Relaxed structures from a DFT study of the C54 TiSi2(001) / 6.8 S atoms per nm² / C54 TiSi2(001) junction

They can include metastable forms and reference structures, such as a clean host or a free molecule. Learned potentials proposed many of the starting structures, and made any amorphous part.

The stack (S4Si62Ti31), relaxed in r2SCAN under constraints:
97
Lattice="8.2279 0 0 -4.1139 7.1682 0 0 0 36" pbc="T T F"
Ti 2.057 1.195 6.5
Si 4.834 1.195 6.5
Si 7.508 1.195 6.5
Ti -2.057 3.584 6.5
Si 0.72 3.584 6.5
Si 3.394 3.584 6.5
Si -3.394 5.973 6.5
Si -0.72 5.973 6.5
Ti 2.057 5.973 6.5
Ti 0 0 8.63
Si 2.777 0 8.63
Si 5.451 0 8.63
Si -1.337 2.389 8.63
Si 1.337 2.389 8.63
Ti 4.114 2.389 8.63
Ti 0 4.779 8.63
Si 2.777 4.779 8.63
Si 5.451 4.779 8.63
Si 0.723 1.197 10.777
Si 3.404 1.172 10.775
Ti 6.174 1.193 10.758
Si -0.733 3.592 10.79
Ti 2.05 3.586 10.752
Si 4.841 3.584 10.784
Ti -2.053 5.974 10.773
Si 0.735 5.966 10.791
Si 3.383 5.978 10.787
Si 2.776 2.378 12.844
Si 1.346 0.016 12.898
Si 6.909 0.028 12.905
Ti 0 2.395 12.936
Si 5.454 2.378 12.891
Si 1.348 4.747 12.913
Si -1.333 4.802 12.928
Ti 4.13 4.796 12.935
Ti 4.134 0 12.96
Si 3.363 3.441 14.899
Ti 2.078 1.24 15.034
Ti 6.142 3.571 15.023
Ti 2.035 5.964 15.045
Si -0.672 1.173 15.138
Si 4.94 1.22 15.113
Si 0.739 3.565 15.104
Si -0.738 5.962 15.116
Si -3.463 6.154 15.063
Si -2.376 5.857 17.223
Si 0.246 2.15 17.296
S 5.872 3.557 17.325
Ti -0.053 4.758 17.325
S 2.413 5.534 17.299
S 2.343 1.304 17.357
Si 0.775 7.148 17.354
Si -0.571 1.168 19.446
Si 5.183 1.069 19.513
Si 0.548 3.585 19.55
Si -0.699 6.043 19.473
Si -3.29 6.256 19.511
Ti 2.201 5.842 19.623
Ti 2.208 1.321 19.705
S 3.433 3.595 19.748
Ti 6.032 3.608 19.65
Ti 4.187 0.035 21.688
Si 6.982 0.041 21.728
Ti 0.084 2.4 21.709
Si -1.269 4.831 21.695
Ti 4.191 4.816 21.688
Si 1.419 0.03 21.762
Si 2.879 2.395 21.838
Si 5.549 2.372 21.803
Si 1.323 4.791 21.771
Si 0.813 1.223 23.87
Si 3.497 1.191 23.906
Ti 6.267 1.216 23.901
Si -0.651 3.622 23.855
Ti 2.14 3.618 23.889
Si 4.933 3.617 23.872
Ti -1.965 5.994 23.885
Si 0.821 6.008 23.865
Si 3.467 6.003 23.867
Ti 0.09 0.025 26.024
Si 2.867 0.025 26.024
Si 5.541 0.025 26.024
Si -1.247 2.414 26.024
Si 1.427 2.414 26.024
Ti 4.204 2.414 26.024
Si -2.687 4.804 26.024
Ti 0.09 4.804 26.024
Si 2.867 4.804 26.024
Si -0.63 1.22 28.155
Ti 2.147 1.22 28.155
Si 4.924 1.22 28.155
Ti -1.967 3.609 28.155
Si 0.81 3.609 28.155
Si 3.484 3.609 28.155
Si -3.304 5.998 28.155
Si -0.63 5.998 28.155
Ti 2.147 5.998 28.155

The stack (S4Si62Ti31), relaxed in r2SCAN under constraints:
97
Lattice="8.2279 0 0 -4.1139 7.1682 0 0 0 36" pbc="T T F"
Ti 2.057 1.195 6.5
Si 4.834 1.195 6.5
Si 7.508 1.195 6.5
Ti -2.057 3.584 6.5
Si 0.72 3.584 6.5
Si 3.394 3.584 6.5
Si -3.394 5.973 6.5
Si -0.72 5.973 6.5
Ti 2.057 5.973 6.5
Ti 0 0 8.63
Si 2.777 0 8.63
Si 5.451 0 8.63
Si -1.337 2.389 8.63
Si 1.337 2.389 8.63
Ti 4.114 2.389 8.63
Ti 0 4.779 8.63
Si 2.777 4.779 8.63
Si 5.451 4.779 8.63
Si 0.724 1.201 10.784
Si 3.392 1.178 10.767
Ti 6.175 1.19 10.768
Si -0.723 3.58 10.784
Ti 2.053 3.587 10.754
Si 4.841 3.576 10.782
Ti -2.064 5.977 10.772
Si 0.735 5.969 10.788
Si 3.373 5.985 10.789
Si 1.356 0.013 12.906
Si 6.893 0.037 12.939
Si 2.758 2.373 12.855
Si 5.44 2.361 12.901
Si -1.355 4.772 12.889
Si 1.341 4.751 12.911
Ti 4.111 4.782 12.918
Ti -0.002 7.165 12.94
Ti -0.001 2.389 12.959
Si 3.324 3.46 14.91
Ti 2.081 1.216 15.048
Ti 6.111 3.596 15.024
Si -0.579 5.796 14.994
Si -3.446 6.072 15.005
Si 4.859 1.219 15.106
Si 7.45 1.235 15.142
Ti 2.06 5.988 15.088
Si 0.702 3.615 15.173
Si -1.965 5.752 16.908
Ti 0.119 0.067 17.361
S 2.264 1.386 17.359
Si -0.106 2.702 17.366
S 5.923 3.557 17.384
S 2.417 5.585 17.351
Si 0.451 7.012 17.492
Si 5.169 1.062 19.546
Si 0.642 3.697 19.525
Si -0.58 1.273 19.574
Si -0.493 5.918 19.58
Si -2.998 6.16 19.579
Ti 2.318 1.327 19.682
Ti 2.371 5.871 19.661
Ti -2.037 3.61 19.753
S 3.581 3.599 19.799
Ti 0.23 2.424 21.749
Ti 4.348 4.817 21.745
Si 1.554 0.042 21.781
Ti 4.32 0.035 21.766
Si 7.128 0.05 21.762
Si -1.112 4.823 21.803
Si 1.462 4.819 21.836
Si 2.995 2.392 21.868
Si 5.691 2.357 21.863
Si 0.962 1.242 23.916
Si -0.494 3.625 23.921
Ti 2.293 3.625 23.94
Si 5.081 3.616 23.925
Ti -1.829 6.014 23.941
Si 0.967 6.014 23.93
Si 3.613 6.01 23.916
Si 3.639 1.204 23.958
Ti 6.417 1.218 23.951
Ti 0.236 0.035 26.078
Si 3.013 0.035 26.078
Si 5.687 0.035 26.078
Si -1.101 2.424 26.078
Si 1.573 2.424 26.078
Ti 4.35 2.424 26.078
Si -2.541 4.814 26.078
Ti 0.236 4.814 26.078
Si 3.013 4.814 26.078
Si -0.484 1.23 28.208
Ti 2.293 1.23 28.208
Si 5.069 1.23 28.208
Ti -1.821 3.619 28.208
Si 0.956 3.619 28.208
Si 3.63 3.619 28.208
Si -3.158 6.009 28.208
Si -0.484 6.009 28.208
Ti 2.293 6.009 28.208

The stack (S4Si62Ti31), relaxed in r2SCAN under constraints:
97
Lattice="8.2279 0 0 -4.1139 7.1682 0 0 0 36" pbc="T T F"
Ti 2.057 1.195 6.5
Si 4.834 1.195 6.5
Si 7.508 1.195 6.5
Ti -2.057 3.584 6.5
Si 0.72 3.584 6.5
Si 3.394 3.584 6.5
Si -3.394 5.973 6.5
Si -0.72 5.973 6.5
Ti 2.057 5.973 6.5
Ti 0 0 8.63
Si 2.777 0 8.63
Si 5.451 0 8.63
Si -1.337 2.389 8.63
Si 1.337 2.389 8.63
Ti 4.114 2.389 8.63
Ti 0 4.779 8.63
Si 2.777 4.779 8.63
Si 5.451 4.779 8.63
Si 0.729 1.191 10.778
Si 3.4 1.176 10.775
Ti 6.183 1.18 10.763
Si -0.73 3.59 10.774
Ti 2.051 3.591 10.755
Si 4.83 3.591 10.781
Ti -2.059 5.976 10.765
Si 0.736 5.972 10.802
Si 3.378 5.981 10.807
Si 2.754 2.385 12.845
Si 5.45 2.373 12.847
Ti 0.002 2.398 12.918
Si -1.318 4.795 12.889
Si 1.343 4.765 12.935
Si -2.772 7.163 12.895
Si 6.87 0.009 12.967
Ti 4.115 4.774 12.959
Ti -0.009 7.165 12.97
Ti 6.137 3.557 14.947
Ti 2.07 1.208 14.985
Si 3.303 3.442 14.957
Si -0.72 1.277 15.071
Si 4.881 1.305 15.054
Si -0.648 5.815 15.086
Si -3.381 6.052 15.053
Si 0.682 3.602 15.152
Ti 2.079 5.917 15.186
S 5.559 0.233 17.11
Si -1.889 5.956 17.213
Ti 8.124 0.019 17.271
S 2.193 1.199 17.278
Si -0.292 2.681 17.279
S 5.858 3.605 17.251
S 3.02 4.891 17.409
Si 7.4 1.297 19.448
Si 0.606 3.688 19.395
Si -0.741 5.88 19.427
Ti 1.95 6.088 19.362
Si 3.213 3.608 19.481
Si -3.383 6.111 19.497
Ti 1.989 1.315 19.558
Si 4.784 1.428 19.587
Ti 6.082 3.619 19.57
Si 1.245 0.083 21.645
Ti 4.005 0.084 21.58
Si 6.777 0.097 21.591
Ti -0.085 2.478 21.603
Si -1.409 4.869 21.647
Si 1.256 4.862 21.596
Ti 4.029 4.866 21.569
Si 2.68 2.5 21.678
Si 5.368 2.473 21.697
Si 0.645 6.062 23.735
Si 3.293 6.071 23.732
Si 0.64 1.285 23.755
Si 3.306 1.28 23.755
Ti 6.093 1.274 23.778
Si -0.811 3.676 23.759
Ti 1.964 3.686 23.78
Si 4.74 3.692 23.76
Ti -2.145 6.064 23.771
Si 2.69 0.093 25.905
Si 5.364 0.093 25.905
Ti 8.141 0.093 25.905
Si -1.424 2.482 25.905
Si 1.25 2.482 25.905
Ti 4.027 2.482 25.905
Ti -0.087 4.871 25.905
Si 2.69 4.871 25.905
Si 5.364 4.871 25.905
Ti 1.97 1.287 28.036
Si 4.747 1.287 28.036
Si 7.421 1.287 28.036
Si 0.633 3.677 28.036
Si 3.307 3.677 28.036
Ti 6.084 3.677 28.036
Si -3.481 6.066 28.036
Si -0.807 6.066 28.036
Ti 1.97 6.066 28.036

The stack (S4Si62Ti31), relaxed in r2SCAN under constraints:
97
Lattice="8.2279 0 0 -4.1139 7.1682 0 0 0 36" pbc="T T F"
Ti 2.057 1.195 6.5
Si 4.834 1.195 6.5
Si 7.508 1.195 6.5
Ti -2.057 3.584 6.5
Si 0.72 3.584 6.5
Si 3.394 3.584 6.5
Si -3.394 5.973 6.5
Si -0.72 5.973 6.5
Ti 2.057 5.973 6.5
Ti 0 0 8.63
Si 2.777 0 8.63
Si 5.451 0 8.63
Si -1.337 2.389 8.63
Si 1.337 2.389 8.63
Ti 4.114 2.389 8.63
Ti 0 4.779 8.63
Si 2.777 4.779 8.63
Si 5.451 4.779 8.63
Si 0.733 1.195 10.759
Si 3.405 1.192 10.777
Ti 6.172 1.207 10.783
Si -0.735 3.596 10.79
Ti 2.062 3.587 10.779
Si 4.861 3.568 10.794
Ti -2.046 5.95 10.754
Si 0.72 5.971 10.794
Si 3.386 5.982 10.787
Si -2.749 7.135 12.838
Si 6.861 0.037 12.942
Ti 0.054 2.382 12.896
Si 2.838 2.4 12.889
Si 1.29 4.784 12.924
Ti 4.075 4.783 12.922
Ti 4.107 0.005 12.953
Si 5.566 2.485 13.017
Si -1.443 4.68 12.974
Ti 2.062 1.138 14.933
Si 4.899 1.23 15.015
Si 3.157 3.577 15.045
Si -0.7 5.795 14.989
Si -3.451 6.162 14.969
Si -0.65 1.136 15.051
Si 0.706 3.647 15.124
Ti 2.057 5.978 15.146
Si 4.049 2.61 17.072
S -2.053 3.658 17.059
Ti 6.195 1.101 17.302
S 2.144 1.266 17.272
Si 0.133 2.563 17.278
Ti -2.038 6.024 17.322
S 3.579 6.153 17.285
S 0.596 6.279 17.322
Si 3.33 3.505 19.439
Si 0.749 3.626 19.437
Ti 2.073 6.001 19.417
Si -0.651 1.208 19.498
Si 4.835 1.364 19.508
Ti -2.038 3.656 19.467
Si -0.658 5.87 19.536
Si -3.393 6.092 19.55
Ti 2.072 1.14 19.621
Ti 4.134 0.027 21.607
Si 6.892 0.048 21.621
Ti 0.035 2.41 21.642
Si 5.5 2.408 21.637
Si 1.349 4.792 21.632
Ti 4.119 4.788 21.61
Si 2.81 2.427 21.672
Si -1.33 4.797 21.667
Si -2.754 7.152 21.711
Si 0.747 1.218 23.794
Si 3.409 1.211 23.782
Ti 6.192 1.217 23.792
Si -0.711 3.603 23.786
Ti 2.073 3.608 23.799
Si 4.855 3.604 23.773
Ti -2.039 5.982 23.81
Si 0.75 5.993 23.767
Si 3.399 5.998 23.764
Ti 0.022 0.019 25.933
Si 2.799 0.019 25.933
Si 5.473 0.019 25.933
Si -1.315 2.409 25.933
Si 1.359 2.409 25.933
Ti 4.136 2.409 25.933
Ti 0.022 4.798 25.933
Si 2.799 4.798 25.933
Si 5.473 4.798 25.933
Ti 2.079 1.214 28.064
Si 4.856 1.214 28.064
Si 7.53 1.214 28.064
Ti -2.035 3.603 28.064
Si 0.742 3.603 28.064
Si 3.416 3.603 28.064
Si -3.372 5.993 28.064
Si -0.698 5.993 28.064
Ti 2.079 5.993 28.064

The stack (S4Si62Ti31), relaxed in r2SCAN under constraints:
97
Lattice="8.2279 0 0 -4.1139 7.1682 0 0 0 36" pbc="T T F"
Ti 2.057 1.195 6.5
Si 4.834 1.195 6.5
Si 7.508 1.195 6.5
Ti -2.057 3.584 6.5
Si 0.72 3.584 6.5
Si 3.394 3.584 6.5
Si -3.394 5.973 6.5
Si -0.72 5.973 6.5
Ti 2.057 5.973 6.5
Ti 0 0 8.63
Si 2.777 0 8.63
Si 5.451 0 8.63
Si -1.337 2.389 8.63
Si 1.337 2.389 8.63
Ti 4.114 2.389 8.63
Ti 0 4.779 8.63
Si 2.777 4.779 8.63
Si 5.451 4.779 8.63
Si 0.721 5.982 10.75
Si 0.735 1.19 10.775
Si 3.376 1.2 10.774
Ti 6.171 1.198 10.774
Si -0.725 3.579 10.768
Ti 2.063 3.587 10.765
Si 4.853 3.577 10.799
Ti -2.051 5.965 10.776
Si 3.403 5.963 10.78
Si 1.312 0.003 12.909
Ti 4.115 0.001 12.89
Ti -0.017 2.37 12.893
Si 2.819 2.388 12.898
Si -1.33 4.751 12.913
Si 1.331 4.829 12.855
Ti 4.13 4.781 12.939
Si 2.774 7.143 12.881
Si 5.444 2.373 12.961
Si 1.003 3.508 14.831
Si -1.036 6.121 14.913
Si 7.537 1.042 14.989
Si 4.749 1.1 15.102
Ti 2.033 1.248 15.112
Ti -2.01 3.541 15.137
Si 3.446 3.593 15.099
Ti 2.062 5.94 15.063
Si -3.46 6.039 15.193
S 0.052 4.808 16.297
Si 3.629 5.017 17.066
Si 5.718 0.164 17.262
S 6.694 2.257 17.275
Ti 4.182 2.368 17.295
S 1.725 1.996 17.405
S -1.799 6.024 18.306
Ti 0.17 2.348 19.372
Ti 4.301 4.723 19.539
Si 2.905 7.107 19.48
Si 5.568 2.326 19.555
Si 2.918 2.442 19.564
Si 1.604 4.663 19.569
Ti 0.211 7.159 19.562
Si 1.208 0.073 19.722
Si -0.835 4.67 19.724
Si -0.593 1.178 21.658
Ti 2.244 1.183 21.702
Si 5.025 1.181 21.711
Ti -1.893 3.552 21.698
Si 0.91 3.554 21.687
Si 3.576 3.555 21.71
Si -3.223 5.916 21.725
Si -0.524 5.99 21.733
Ti 2.237 5.957 21.706
Si -1.14 2.372 23.833
Si 1.497 2.366 23.837
Ti 4.293 2.369 23.848
Ti 0.177 4.761 23.842
Si 2.96 4.758 23.835
Ti -3.939 7.152 23.835
Si 1.502 7.153 23.843
Si -2.602 4.758 23.85
Si -1.161 7.153 23.851
Si 0.901 1.175 25.986
Si 3.575 1.175 25.986
Ti 6.352 1.175 25.986
Si -0.539 3.564 25.986
Ti 2.238 3.564 25.986
Si 5.015 3.564 25.986
Ti -1.876 5.954 25.986
Si 0.901 5.954 25.986
Si 3.575 5.954 25.986
Ti 0.181 2.369 28.116
Si 2.958 2.369 28.116
Si 5.632 2.369 28.116
Si -1.156 4.759 28.116
Si 1.518 4.759 28.116
Ti 4.295 4.759 28.116
Si -2.596 7.148 28.116
Ti 0.181 7.148 28.116
Si 2.958 7.148 28.116

The stack (S4Si62Ti31), relaxed in r2SCAN under constraints:
97
Lattice="8.2279 0 0 -4.1139 7.1682 0 0 0 36" pbc="T T F"
Ti 2.057 1.195 6.5
Si 4.834 1.195 6.5
Si 7.508 1.195 6.5
Ti -2.057 3.584 6.5
Si 0.72 3.584 6.5
Si 3.394 3.584 6.5
Si -3.394 5.973 6.5
Si -0.72 5.973 6.5
Ti 2.057 5.973 6.5
Ti 0 0 8.63
Si 2.777 0 8.63
Si 5.451 0 8.63
Si -1.337 2.389 8.63
Si 1.337 2.389 8.63
Ti 4.114 2.389 8.63
Ti 0 4.779 8.63
Si 2.777 4.779 8.63
Si 5.451 4.779 8.63
Si 0.722 1.209 10.774
Si 3.394 1.187 10.766
Ti 6.169 1.196 10.761
Si -0.741 3.594 10.787
Ti 2.058 3.581 10.767
Si 4.839 3.586 10.785
Ti -2.053 5.977 10.771
Si 0.749 5.957 10.775
Si 3.389 5.975 10.781
Si 1.353 0.032 12.884
Si 6.856 0.008 12.896
Ti -0.005 2.401 12.93
Si 2.752 2.365 12.888
Si 5.506 2.396 12.901
Si -1.33 4.802 12.93
Si 1.321 4.755 12.921
Ti 4.111 4.784 12.917
Ti 0.017 7.153 12.898
Si 4.552 1.412 14.895
Si -0.474 0.992 14.951
Si 3.275 3.501 14.969
Si -3.272 6.07 14.958
Ti 2.024 1.19 15.139
Si 0.719 3.53 15.138
Ti 6.13 3.651 15.077
Ti 2.097 5.944 15.064
Si -0.622 6.035 15.115
S 6.143 1.337 16.368
S -2.31 4.729 17.34
Ti 0.154 4.791 17.332
S 2.488 5.45 17.308
Si -1.501 6.844 17.34
Si 0.661 2.18 17.453
S 4.227 2.363 18.347
Si -0.448 1.13 19.387
Ti 2.245 1.207 19.541
Ti -1.911 3.621 19.514
Si 0.867 3.559 19.506
Si -0.468 6.042 19.523
Ti 2.269 5.927 19.577
Si 5.366 1.069 19.727
Si -3.222 6.149 19.694
Si 3.279 3.644 19.82
Si 7.098 0.015 21.739
Ti 0.167 2.388 21.674
Si 5.624 2.419 21.731
Si -1.15 4.795 21.685
Si 1.469 4.765 21.738
Ti 4.309 4.798 21.743
Ti 0.186 7.165 21.729
Si 1.532 0.039 21.755
Si 2.959 2.327 21.774
Si -0.554 3.589 23.831
Si 0.892 1.212 23.853
Si 3.575 1.181 23.883
Ti 6.346 1.207 23.865
Ti 2.236 3.578 23.87
Si 5.02 3.591 23.868
Ti -1.877 5.973 23.86
Si 0.921 5.968 23.857
Si 3.558 5.982 23.858
Ti 0.18 0.002 26.003
Si 2.957 0.002 26.003
Si 5.631 0.002 26.003
Si -1.157 2.391 26.003
Si 1.517 2.391 26.003
Ti 4.294 2.391 26.003
Si -2.597 4.781 26.003
Ti 0.18 4.781 26.003
Si 2.957 4.781 26.003
Si -0.54 1.197 28.133
Ti 2.237 1.197 28.133
Si 5.014 1.197 28.133
Ti -1.877 3.586 28.133
Si 0.9 3.586 28.133
Si 3.574 3.586 28.133
Si -3.214 5.975 28.133
Si -0.54 5.975 28.133
Ti 2.237 5.975 28.133

The stack (S4Si62Ti31), relaxed in r2SCAN under constraints:
97
Lattice="8.2279 0 0 -4.1139 7.1682 0 0 0 36" pbc="T T F"
Ti 2.057 1.195 6.5
Si 4.834 1.195 6.5
Si 7.508 1.195 6.5
Ti -2.057 3.584 6.5
Si 0.72 3.584 6.5
Si 3.394 3.584 6.5
Si -3.394 5.973 6.5
Si -0.72 5.973 6.5
Ti 2.057 5.973 6.5
Ti 0 0 8.63
Si 2.777 0 8.63
Si 5.451 0 8.63
Si -1.337 2.389 8.63
Si 1.337 2.389 8.63
Ti 4.114 2.389 8.63
Ti 0 4.779 8.63
Si 2.777 4.779 8.63
Si 5.451 4.779 8.63
Si 0.716 1.196 10.792
Si 3.393 1.193 10.754
Ti 6.173 1.201 10.779
Si -0.733 3.582 10.788
Ti 2.056 3.578 10.754
Si 4.84 3.586 10.785
Ti -2.056 5.97 10.778
Si 0.73 5.964 10.762
Si 3.392 5.974 10.784
Si 1.384 0.022 12.9
Ti 4.141 0.016 12.863
Si 6.889 0.014 12.894
Si 2.77 2.338 12.859
Si 5.464 2.414 12.932
Si -1.339 4.764 12.928
Si 1.31 4.767 12.878
Ti 4.085 4.761 12.929
Ti 0.012 2.408 12.962
Si -0.537 5.938 14.93
Si -3.334 6.004 14.938
Si 7.53 1.17 15.034
Si 4.765 1.323 14.993
Si 3.284 3.458 15.002
Ti 2.133 5.928 15.015
Ti 2.062 1.176 15.117
Ti 6.096 3.608 15.206
Si 0.71 3.707 15.17
S 3.915 4.363 16.953
Si -1.626 6.138 16.989
Si 6.444 1.819 17.175
S 1.543 6.788 17.174
Ti 4.099 6.928 17.153
Si -0.545 3.966 17.324
S 1.591 1.69 17.428
Ti 0.136 6.36 19.235
Si 2.99 1.594 19.289
Ti 0.042 1.88 19.302
Si -2.674 6.428 19.302
Si 5.421 1.803 19.356
Ti 3.956 4.206 19.371
Si 2.869 6.777 19.436
Si -1.593 4.199 19.479
S 1.429 4.177 19.468
Ti 2.053 0.573 21.461
Si 4.856 0.565 21.48
Si 7.518 0.617 21.549
Si -0.76 5.353 21.522
Ti 2.082 5.368 21.471
Si 4.831 5.373 21.508
Si 0.73 2.914 21.576
Si 3.399 2.919 21.552
Ti 6.158 2.941 21.555
Si 1.329 6.536 23.646
Si -1.313 6.558 23.638
Si 1.354 1.746 23.668
Ti 4.13 1.757 23.66
Si 6.908 1.764 23.673
Si 2.802 4.149 23.653
Ti 0.006 4.154 23.652
Si 5.445 4.169 23.659
Ti 4.123 6.543 23.662
Si 0.728 0.569 25.801
Si 3.402 0.569 25.801
Ti 6.179 0.569 25.801
Si -0.712 2.958 25.801
Ti 2.065 2.958 25.801
Si 4.842 2.958 25.801
Ti -2.049 5.347 25.801
Si 0.728 5.347 25.801
Si 3.402 5.347 25.801
Ti 0.008 1.763 27.932
Si 2.785 1.763 27.932
Si 5.459 1.763 27.932
Si -1.329 4.153 27.932
Si 1.345 4.153 27.932
Ti 4.122 4.153 27.932
Si -2.768 6.542 27.932
Ti 0.008 6.542 27.932
Si 2.785 6.542 27.932

The stack (S4Si64Ti32), relaxed in r2SCAN under constraints:
100
Lattice="8.2279 0 0 -4.1139 7.1682 0 0 0 36" pbc="T T F"
Ti 2.057 1.195 6.5
Si 4.834 1.195 6.5
Si 7.508 1.195 6.5
Ti -2.057 3.584 6.5
Si 0.72 3.584 6.5
Si 3.394 3.584 6.5
Si -3.394 5.973 6.5
Si -0.72 5.973 6.5
Ti 2.057 5.973 6.5
Ti 0 0 8.63
Si 2.777 0 8.63
Si 5.451 0 8.63
Si -1.337 2.389 8.63
Si 1.337 2.389 8.63
Ti 4.114 2.389 8.63
Ti 0 4.779 8.63
Si 2.777 4.779 8.63
Si 5.451 4.779 8.63
Si 0.73 1.183 10.757
Si 3.382 1.189 10.773
Ti 6.166 1.202 10.786
Si -0.756 3.609 10.755
Ti 2.043 3.59 10.767
Si 4.835 3.59 10.8
Ti -2.065 5.971 10.785
Si 0.721 5.987 10.764
Si 3.386 5.956 10.781
Ti -0.04 2.392 12.831
Si 2.759 2.364 12.867
Si -1.354 4.777 12.948
Si 1.32 4.806 12.885
Si 2.751 7.138 12.896
Si -2.796 7.161 12.916
Ti -0.012 7.154 12.922
Si 5.461 2.385 12.962
Ti 4.117 4.783 12.971
Si 0.822 3.5 14.848
Si -0.598 1.107 14.884
Si 4.733 1.17 15.044
Si 3.387 3.497 15.034
Si -0.906 6.073 15.036
Ti 2.056 1.226 15.086
Ti 2.071 5.924 15.094
Si -3.449 6.138 15.144
Ti 6.137 3.606 15.161
Si 0.196 4.78 16.709
Si 6.4 1.035 16.859
S 2.762 4.406 17.106
Ti 4.099 2.147 17.327
S 1.741 1.498 17.474
Ti -2.039 6.266 17.52
S 5.774 3.857 17.552
Si 3.545 6.319 17.746
Si 0.552 6.773 18.003
Si -0.293 2.74 18.079
Si 4.864 1.266 19.881
Ti 1.946 1.492 19.925
Ti 5.935 3.763 19.923
Si -0.823 6.065 19.917
Si -3.48 6.383 19.902
Si 7.376 1.349 20.039
Ti 2.015 6.066 20.043
S 3.214 3.825 20.115
Si 0.43 3.883 20.054
Si 1.231 0.22 22.112
Ti 3.977 0.196 22.08
Si 5.339 2.529 22.132
Si -1.455 4.966 22.105
Ti 4.01 4.978 22.063
Si 6.795 0.19 22.165
Si 2.671 2.54 22.181
Ti -0.106 2.581 22.167
Si 1.142 4.991 22.205
Si 4.745 3.778 24.249
Si 0.621 1.385 24.275
Si 3.288 1.362 24.283
Ti 6.065 1.392 24.28
Si -0.851 3.787 24.277
Ti 1.945 3.775 24.278
Ti -2.173 6.163 24.262
Si 0.606 6.192 24.274
Si 3.271 6.158 24.269
Si 2.662 0.195 26.416
Si 5.336 0.195 26.416
Ti 8.113 0.195 26.416
Si -1.452 2.584 26.416
Si 1.222 2.584 26.416
Ti 3.999 2.584 26.416
Ti -0.115 4.974 26.416
Si 2.662 4.974 26.416
Si 5.336 4.974 26.416
Ti 1.942 1.39 28.547
Si 4.719 1.39 28.547
Si 7.393 1.39 28.547
Si 0.605 3.779 28.547
Si 3.279 3.779 28.547
Ti 6.056 3.779 28.547
Si -3.509 6.169 28.547
Si -0.835 6.169 28.547
Ti 1.942 6.169 28.547

The stack (S4Si62Ti31), relaxed in r2SCAN under constraints:
97
Lattice="8.2279 0 0 -4.1139 7.1682 0 0 0 36" pbc="T T F"
Ti 2.057 1.195 6.5
Si 4.834 1.195 6.5
Si 7.508 1.195 6.5
Ti -2.057 3.584 6.5
Si 0.72 3.584 6.5
Si 3.394 3.584 6.5
Si -3.394 5.973 6.5
Si -0.72 5.973 6.5
Ti 2.057 5.973 6.5
Ti 0 0 8.63
Si 2.777 0 8.63
Si 5.451 0 8.63
Si -1.337 2.389 8.63
Si 1.337 2.389 8.63
Ti 4.114 2.389 8.63
Ti 0 4.779 8.63
Si 2.777 4.779 8.63
Si 5.451 4.779 8.63
Si 0.73 1.19 10.779
Si 3.393 1.191 10.771
Ti 6.171 1.202 10.773
Si -0.728 3.587 10.782
Ti 2.06 3.577 10.768
Si 4.842 3.584 10.775
Ti -2.053 5.97 10.782
Si 0.728 5.979 10.774
Si 3.39 5.966 10.773
Ti -0.001 2.389 12.913
Si 2.766 2.359 12.892
Si 5.468 2.429 12.911
Si -1.327 4.77 12.938
Si 1.324 4.806 12.873
Ti 4.142 4.799 12.925
Ti -0.03 7.146 12.924
Si 2.793 7.14 12.879
Si -2.789 7.165 12.923
Si 5.119 1.07 14.892
Si 3.116 3.707 14.884
Si 7.574 1.05 15.037
Si 0.675 3.732 15.031
Ti 2.05 1.195 15.098
Ti -2.004 3.563 15.145
Si -0.714 5.9 15.108
Si -3.391 6.047 15.11
Ti 2.064 5.973 15.224
S 4.054 2.352 16.307
Si 0.041 2.379 16.803
S 3.665 5.686 17.249
S 0.451 6.249 17.282
Ti -2.059 5.953 17.389
Si 1.891 1.317 17.78
S -1.796 3.54 17.75
Ti 4.078 0.024 19.495
Ti -0.063 2.468 19.477
Ti 4.058 4.886 19.523
Si 1.18 0.037 19.618
Si 6.838 0.22 19.626
Si 5.348 2.379 19.633
Si 2.783 2.531 19.555
Si 1.281 4.701 19.613
Si -1.328 4.911 19.711
Si 4.772 1.237 21.748
Ti 2.029 1.262 21.713
Si 7.47 1.285 21.729
Si 0.683 3.622 21.727
Ti 6.103 3.649 21.714
Si 3.337 3.659 21.74
Si -3.448 6.023 21.744
Ti 2.007 6.035 21.686
Si -0.742 6.084 21.764
Si 2.73 4.849 23.849
Si 2.734 0.073 23.867
Si 5.407 0.062 23.85
Ti 8.183 0.07 23.864
Si -1.377 2.458 23.854
Si 1.28 2.452 23.854
Ti 4.064 2.455 23.873
Ti -0.048 4.841 23.867
Si 5.393 4.844 23.861
Si 0.673 1.261 26.003
Si 3.347 1.261 26.003
Ti 6.124 1.261 26.003
Si -0.767 3.65 26.003
Ti 2.01 3.65 26.003
Si 4.787 3.65 26.003
Ti -2.104 6.039 26.003
Si 0.673 6.039 26.003
Si 3.347 6.039 26.003
Si 1.29 0.066 28.133
Ti 4.067 0.066 28.133
Si 6.844 0.066 28.133
Ti -0.047 2.455 28.133
Si 2.73 2.455 28.133
Si 5.404 2.455 28.133
Si -1.384 4.845 28.133
Si 1.29 4.845 28.133
Ti 4.067 4.845 28.133
